Relaxed surfaces of Mg4SSe3 (P63/mmc)

Miller indices refer to the conventional cell with roughly a = 8.8 Å, c = 5.7 Å. A slab's termination, or an adsorbate's site, needn't be the most stable one. Unless it was free, the lattice is the bulk crystal's, which may come from another functional.

A (0001) slab (16 Mg, 4 S and 12 Se atoms), relaxed in r2SCAN+rVV10:
32
Lattice="8.8732 0 0 -4.4366 7.6844 0 0 0 22.5847" pbc="T T F"
Se 0 2.56 6.996
Se -2.219 6.404 6.996
Se 2.219 6.404 6.996
S 4.437 2.561 7.12
Mg 2.275 1.313 7.34
Mg 6.598 1.313 7.34
Mg 4.437 5.057 7.34
Mg 0 5.123 7.369
Mg 0 2.634 9.744
Mg 4.437 2.561 9.728
Mg -2.155 6.367 9.744
Mg 2.155 6.367 9.744
S 0 5.123 9.891
Se 2.225 1.285 9.977
Se 6.648 1.285 9.977
Se 4.437 5.115 9.977
Se 0 2.57 12.607
Se -2.211 6.4 12.607
Se 2.211 6.4 12.607
S 4.437 2.561 12.693
Mg 2.281 1.317 12.841
Mg 6.592 1.317 12.841
Mg 4.437 5.05 12.841
Mg 0 5.123 12.856
Mg 0 2.627 15.245
Mg 4.437 2.561 15.215
Mg -2.162 6.371 15.245
Mg 2.162 6.371 15.245
S 0 5.123 15.465
Se 2.217 1.28 15.589
Se 6.656 1.28 15.589
Se 4.437 5.124 15.589
